Relaxed structures from a DFT study of an O vacancy near the interface of orthorhombic Hf0.5Zr0.5O2(100) on amorphous SiO2

They can include metastable forms and reference structures, such as a clean host or a free molecule. Learned potentials proposed many of the starting structures, and made any amorphous part.

A periodic cell (Hf50O347Si74Zr50, charge +1, net moment 1 μB), relaxed in HSE06:
521
Lattice="11.3553 11.343 0 -11.2586 11.343 0 0 0 25.8547" pbc="T T T"
O -2.664 5.891 -0.002
O -1.617 7.978 0.037
O -0.08 10.241 0.046
O -1.566 19.316 0.022
O 6.804 12.403 0.141
O 2.933 17.335 0.132
O -0.054 21.584 0.074
O 2.868 5.991 0.162
O -6.336 7.638 0.238
O -4.511 12.404 0.187
O 0.341 6.77 0.332
O 4.948 7.651 0.265
O -4.027 8.837 0.265
O 7.264 8.841 0.271
O -1.94 13.223 0.266
O 9.361 13.22 0.285
O 0.412 18.128 0.295
O -8.851 10.909 0.372
O 2.473 10.932 0.401
O -6.367 15.465 0.416
O 4.961 15.476 0.399
Hf 1.151 16.322 0.949
Zr -2.193 4.111 0.957
Hf 1.089 4.963 0.959
Hf -7.735 9.28 1.034
Zr -8.848 13.165 0.954
Zr 2.469 13.176 0.954
Zr -2.139 15.466 0.956
Hf 3.566 9.303 1.097
Zr -0.005 8.587 1.207
Zr 0.037 19.919 1.215
Zr 4.643 5.829 1.296
Zr -4.467 10.679 1.278
Zr 6.836 10.701 1.273
Hf 5.972 14.12 1.348
Zr 4.697 17.178 1.291
Hf -3.076 7.393 1.421
Hf -0.789 11.941 1.428
Hf 10.508 11.935 1.445
Hf -5.34 14.12 1.375
Hf -3.033 18.733 1.409
O -2.507 10.744 1.751
O 8.787 10.736 1.759
O -7.018 12.956 1.781
O 4.301 12.957 1.784
O -0.343 15.06 1.846
O -0.399 3.71 1.857
O -4.72 6.206 1.883
O 1.862 8.453 1.908
O -4.674 17.539 1.878
O 1.919 19.803 1.877
O -5.99 10.091 2.397
O 5.339 10.091 2.419
O -3.565 14.668 2.437
O 2.068 14.747 2.445
O 7.734 14.672 2.428
O 0.929 1.091 2.464
O 2.018 3.406 2.453
O 0.983 12.433 2.455
O -2.42 5.61 2.605
O -1.393 7.929 2.576
O 3.24 16.931 2.639
O -2.373 16.955 2.6
O -1.357 19.271 2.569
O 3.215 5.589 2.669
O -7.148 7.918 2.66
O 4.153 7.933 2.708
O -0.268 10.23 2.692
O 6.536 12.37 2.736
O -0.232 21.57 2.708
O -4.782 12.366 2.754
O 0.749 17.517 2.93
O 0.713 6.148 2.95
O -3.816 8.702 2.965
O 7.494 8.668 2.989
O 3.03 10.743 3.033
O -8.294 10.759 3.044
O -5.961 15.385 3.013
O 5.341 15.394 2.993
O -1.513 1.631 3.11
O -1.46 12.974 3.095
Zr 0.261 2.849 3.622
Zr 2.415 7.32 3.629
Zr -6.67 11.854 3.611
Zr 4.658 11.855 3.617
Zr 0.306 14.191 3.611
Zr 2.472 18.678 3.609
Zr -4.251 5.12 3.654
Zr -2.031 9.699 3.724
Zr 9.262 9.692 3.733
Zr -4.201 16.462 3.658
Hf 3.434 4.08 4.026
Hf -0.999 6.301 4.027
Hf -5.656 8.598 3.96
Hf 5.661 8.593 3.987
Hf -10.051 10.888 3.99
Hf 1.269 10.883 3.982
Hf -3.302 13.158 4.018
Hf 8.004 13.16 4.023
Hf 3.482 15.426 4.006
Hf -0.952 17.648 4.024
O -0.948 4.248 4.535
O -5.467 6.545 4.479
O 5.85 6.538 4.503
O 1.279 8.802 4.522
O -3.185 11.11 4.535
O 8.112 11.111 4.539
O -7.73 13.343 4.48
O 3.569 13.338 4.462
O -0.904 15.598 4.524
O 1.317 20.146 4.513
O 0.519 1.289 5.035
O -6.231 10.352 5.024
O 5.081 10.351 5.037
O 0.578 12.625 5.017
O 2.768 5.82 5.136
O -1.721 8.1 5.064
O -3.949 14.907 5.057
O 7.362 14.909 5.059
O 2.817 17.166 5.108
O -1.676 19.44 5.065
O -2.823 5.83 5.23
O 1.741 14.899 5.229
O -2.78 17.177 5.245
O 1.696 3.555 5.25
O -7.35 8.091 5.271
O 3.986 8.08 5.329
O -0.574 10.378 5.269
O 6.249 12.648 5.336
O -0.534 21.726 5.289
O -5.045 12.642 5.354
O 0.204 6.541 5.726
O -4.328 8.831 5.666
O 6.99 8.838 5.698
O -8.821 11.106 5.724
O 2.498 11.095 5.721
O -2.062 13.384 5.743
O -6.554 15.621 5.722
O 4.748 15.619 5.705
O 0.254 17.89 5.718
O 9.233 13.379 5.76
Zr -2.184 4.09 6.302
Zr 4.583 6.338 6.299
Zr 0.093 8.635 6.273
Zr -4.444 10.886 6.285
Zr 6.862 10.905 6.294
Zr -8.941 13.149 6.295
Zr 2.373 13.146 6.273
Zr -2.144 15.428 6.296
Zr 4.632 17.696 6.277
Zr 0.132 19.983 6.272
Hf -3.175 7.436 6.591
Hf -7.65 9.693 6.613
Hf 3.665 9.691 6.64
Hf -0.883 11.979 6.595
Hf 10.426 11.989 6.617
Hf 1.429 16.486 6.642
Hf -3.128 18.781 6.608
Hf 1.378 5.143 6.671
Hf -5.395 14.223 6.662
Hf 5.918 14.24 6.657
O -4.875 6.261 7.114
O -0.345 4.002 7.183
O 1.935 8.586 7.158
O -2.624 10.864 7.183
O 8.684 10.86 7.199
O -7.121 13.112 7.212
O 4.196 13.11 7.191
O -0.304 15.36 7.17
O -4.844 17.633 7.168
O 1.97 19.942 7.158
O 0.834 1.159 7.601
O -1.403 7.97 7.647
O -5.904 10.257 7.649
O 0.88 12.491 7.571
O -1.361 19.314 7.641
O 3.156 5.69 7.717
O 5.42 10.257 7.658
O -3.637 14.789 7.704
O 7.683 14.801 7.717
O 3.198 17.027 7.688
O -2.524 5.709 7.847
O -0.264 10.227 7.819
O -0.219 21.582 7.848
O -7.036 8.004 7.871
O 2.052 14.751 7.928
O -2.495 17.045 7.861
O 2.013 3.426 7.975
O 4.275 8.021 7.982
O -4.741 12.516 7.989
O 6.589 12.526 7.978
O -3.781 8.597 8.319
O 0.82 17.632 8.341
O -1.515 1.785 8.426
O 0.774 6.292 8.357
O 7.535 8.603 8.386
O -8.237 10.856 8.387
O 3.089 10.858 8.387
O -1.471 13.12 8.404
O -6.015 15.349 8.431
O 5.3 15.327 8.413
Zr -4.362 5.246 8.909
Zr 2.492 7.444 8.912
Zr -2.07 9.749 8.877
Zr 9.235 9.773 8.892
Zr 0.246 14.236 8.926
Zr -4.339 16.571 8.919
Zr 2.556 18.802 8.884
Zr 0.199 2.906 8.956
Zr -6.515 12.006 8.971
Zr 4.813 12.01 8.95
Hf 1.231 10.831 9.133
Hf -1.092 6.444 9.19
Hf -10.078 10.83 9.169
Hf -1.02 17.755 9.152
Hf -5.599 8.723 9.28
Hf 5.725 8.726 9.349
Hf -3.31 13.265 9.324
Hf 8.001 13.303 9.344
Hf 3.481 15.403 9.342
Hf 3.437 4.105 9.401
O -5.604 6.635 9.682
O 1.234 8.787 9.678
O 1.249 20.12 9.69
O -0.968 4.384 9.837
O 5.803 6.668 9.833
O -0.926 15.705 9.812
O -2.983 11.282 9.982
O 8.322 11.312 10.003
O 3.616 13.334 10.019
O 0.679 1.242 10.108
O 0.742 12.584 10.065
O -7.65 13.375 10.081
O -1.702 8.183 10.237
O -6.135 10.484 10.236
O 5.25 10.513 10.236
O -1.637 19.497 10.21
O 2.787 5.901 10.309
O 2.775 17.19 10.25
O -2.882 5.998 10.396
O -0.575 10.401 10.354
O -3.936 15.039 10.369
O 7.373 15.079 10.399
O -2.827 17.301 10.407
O -0.541 21.737 10.402
O -7.426 8.222 10.55
O 1.642 3.586 10.648
O -5.041 12.788 10.619
O 6.265 12.851 10.616
O 1.666 14.902 10.614
O 3.99 8.286 10.737
O -4.295 8.969 10.943
O 0.029 6.595 11.021
O 4.727 15.686 11.035
O 0.009 17.903 11.042
O -2.131 2.234 11.143
O 7.117 9.019 11.092
O -9.036 10.86 11.134
O 2.225 10.859 11.107
O -2.079 13.555 11.113
O -6.507 15.78 11.079
Zr 4.499 17.773 11.443
Zr -2.255 4.3 11.489
Zr 0.132 8.701 11.464
Zr -9.076 12.913 11.538
Zr 2.225 12.903 11.494
Zr -2.198 15.584 11.47
Zr 0.156 20.013 11.472
Zr 4.496 6.512 11.588
Zr -4.592 10.955 11.691
Zr 6.766 11.036 11.677
Hf -1.313 11.743 11.658
Hf 10.025 11.776 11.702
Hf -2.964 18.848 11.726
Hf -3.076 7.579 11.834
Hf 1.275 16.616 11.833
Hf 1.224 5.293 11.875
Hf -5.389 14.351 12.042
O -4.931 6.406 12.147
Hf 5.954 14.416 12.081
O 1.811 8.331 12.341
Hf -7.987 9.505 12.336
O 1.836 19.565 12.289
O 6.466 6.833 12.375
Hf 3.288 9.652 12.42
O -0.442 4.007 12.517
O 0.304 12.819 12.548
O -0.397 15.33 12.489
O 0.266 1.497 12.619
O -2.882 11.132 12.602
O 8.453 11.193 12.654
O 2.971 5.866 12.846
O 3.045 17.156 12.823
O -1.426 8.208 12.888
O -0.37 10.354 12.946
O 3.485 12.112 12.945
O -1.517 19.572 12.943
O -2.538 5.824 12.973
O -7.839 12.31 13.012
O -2.545 17.123 13
O -0.321 21.656 12.995
O 5.242 10.34 13.121
O -6.177 10.385 13.094
O -5.219 12.597 13.118
O 6.09 12.619 13.101
O -3.808 15.071 13.115
O -6.706 7.751 13.184
O 1.926 14.572 13.245
O 7.484 15.176 13.221
O 1.875 3.287 13.3
Si 0.263 2.886 13.429
Si 0.308 14.19 13.375
O 4.541 7.649 13.498
O -4.031 8.31 13.524
O -6.757 14.747 13.521
O 4.516 14.679 13.507
Si -5.21 7.261 13.565
O 0.788 5.854 13.798
Si -6.496 11.843 13.795
Si 4.854 11.806 13.784
O 0.836 17.158 13.758
Si 6.014 7.215 13.929
Si -1.011 9.313 14.029
Si -3.502 5.179 14.131
Si -3.485 16.354 14.103
Si -0.967 20.637 14.092
O -8.687 9.832 14.172
O 2.684 9.867 14.308
Si 2.307 17.438 14.313
Si 3.169 3.527 14.383
Si 2.256 6.155 14.358
Si 3.184 14.811 14.365
O -4.83 6.039 14.602
O -4.851 17.113 14.6
O 6.967 8.278 14.678
O -0.277 13.992 14.81
O -0.337 2.69 14.866
O 0.252 8.774 14.856
O 0.282 20.034 14.891
O -2.16 9.651 15.114
O 2.927 16.192 15.149
O 2.926 4.915 15.164
O 9.111 9.612 15.165
O 2.526 18.753 15.196
Si 1.864 20.238 15.202
O 2.421 7.439 15.302
Si 1.808 8.942 15.281
O -6.502 12.007 15.419
O 4.817 11.997 15.401
O 2.878 13.636 15.436
O -2.634 16.08 15.441
O -2.604 5.024 15.456
O -8.377 13.732 15.499
Si 8.083 8.549 15.851
O -10.776 11.732 16.028
O 0.382 11.668 16.008
O -2.281 18.562 16.14
Si -0.274 1.793 16.213
Si -0.221 13.147 16.184
Si 4.117 13.143 16.346
O -1.851 7.413 16.43
Si -7.15 13.168 16.383
O -6.165 14.464 16.538
O 5.037 14.487 16.482
Si -2.176 8.996 16.612
O 9.54 12.884 16.613
O -1.762 12.963 16.616
Si -2.033 17.029 16.629
Si -1.932 5.828 16.703
O -9.439 9.542 16.7
O 1.68 9.565 16.793
Si -9.607 11.127 17.032
O -0.556 16.457 16.981
O -0.529 5.1 17.064
O 7.298 9.068 17.176
Si 0.448 10.539 17.194
O 0.575 14.094 17.222
O 7.487 14.442 17.206
O 0.488 2.703 17.309
O -3.609 9.183 17.397
O -0.966 9.746 17.402
O -3.77 14.395 17.415
Si 6.03 14.932 17.679
Si 8.681 13.559 17.805
Si -5.235 14.92 17.775
O 3.694 12.711 17.852
O -7.543 12.791 17.918
Si -2.527 13.529 17.913
Si -0.192 15.26 18.046
Si -0.289 3.877 18.111
O -2.748 5.608 18.057
O -5.223 16.509 18.118
O 6.074 16.505 18.077
O -2.708 16.9 18.073
O 0.68 11.417 18.541
O -1.658 3.167 18.638
O -10.089 11.44 18.555
O 7.994 12.416 18.695
O -1.491 14.507 18.691
Si 6.908 8.913 18.766
O -3.05 12.278 18.763
Si -4.052 5.822 18.942
Si -4.273 8.938 18.886
O 5.561 14.103 18.982
Si -3.994 17.172 18.979
O -5.709 14.144 19.106
O -4.097 7.387 19.239
O 7.246 7.409 19.201
O 5.34 9.045 19.199
O -5.867 9.135 19.237
O 0.724 15.785 19.235
Si 4.278 13.184 19.312
O 0.577 4.335 19.364
Si -6.998 13.228 19.397
O 7.772 9.98 19.62
O 10.101 11.241 19.603
O 1.209 6.891 19.699
O 1.395 18.286 19.67
Si 8.523 11.396 19.822
Si 0.404 22.319 19.838
O -3.467 9.917 19.884
O 0.611 20.74 19.938
O 0.535 9.375 19.988
Si 0.277 10.951 20.037
Si -2.808 11.374 20.07
O 4.758 11.88 20.11
O -6.541 11.909 20.176
O -3.903 5.058 20.345
Si 1.246 16.82 20.328
Si 1.1 5.433 20.391
O -1.252 11.238 20.378
O -7.992 14.015 20.414
O 3.311 13.982 20.355
O -3.868 16.454 20.41
O 3.02 8.685 20.478
O -8.23 8.784 20.475
Si 1.584 19.632 20.544
Si 1.472 8.23 20.569
Si 4.621 8.772 20.643
Si -6.623 8.834 20.664
O 2.575 5.096 20.916
O 2.704 16.424 20.866
O -10.503 11.742 21.184
O 1.141 11.699 21.154
O 5.131 15.59 21.241
O -3.456 12.147 21.302
O 8.238 12.061 21.263
O -6.24 15.739 21.26
O 5.173 7.441 21.381
O -6.105 7.472 21.376
Si 3.594 15.212 21.408
Si 3.511 3.92 21.451
Si 6.648 15.89 21.642
O 0.267 16.903 21.621
O 0.148 5.522 21.699
O 5.018 9.932 21.698
Si 4.772 11.515 21.691
Si -4.72 15.974 21.694
O -6.257 9.974 21.764
Si -6.637 11.533 21.753
O 1.022 19.357 22.045
O 0.938 7.979 22.08
O 7.378 14.525 22.1
O -4.08 14.595 22.213
O -8.123 11.746 22.278
Si 7.425 12.932 22.342
O 3.391 11.854 22.406
O 5.93 12.338 22.449
Si -9.685 11.969 22.547
Si -4.121 13.009 22.453
Si 1.802 11.969 22.586
O -5.636 12.464 22.622
O -4.786 5.707 22.779
Si 0.407 6.645 22.843
O -4.763 17.112 22.849
Si 0.495 18.009 22.794
Si -5.799 6.975 22.889
Si 5.459 7.016 22.92
O 3.277 3.665 23.035
O 3.347 15.007 23.002
O 1.311 2.104 23.16
O 1.419 13.428 23.174
O 4.091 6.676 23.691
O -0.94 6.763 23.713
O -10.116 10.895 23.692
O 1.321 10.88 23.696
O 4.19 17.978 23.667
O -0.851 18.098 23.68
O 1.602 6.28 23.849
O -5.079 8.151 23.767
O 6.166 8.213 23.775
O -3.23 12.766 23.786
O 8.194 12.753 23.762
O 1.69 17.627 23.794
Si 2.432 2.819 24.13
Si 2.524 14.184 24.132
Si 2.91 18.279 24.643
Si 2.82 6.955 24.687
O -8.009 13.052 24.952
O 3.352 13.096 24.976
O 2.769 19.808 25.147
O 2.673 8.477 25.204
Si -1.122 6.436 25.3
Si -5.396 8.651 25.252
Si 5.879 8.672 25.278
Si -10.169 11.079 25.277
Si 1.175 11.077 25.276
Si -3.333 13.249 25.296
Si 7.998 13.243 25.263
Si -1.057 17.784 25.273
O 1.837 3.558 25.503
O -0.628 4.792 25.545
O 1.896 14.919 25.491
O -0.57 16.144 25.541
O -6.067 10.08 25.622
O 7.506 14.74 25.636
O 5.215 10.098 25.66
O -3.816 14.747 25.671
O 0.584 1.198 25.803
O 0.653 12.541 25.785
O -2.607 17.235 25.835
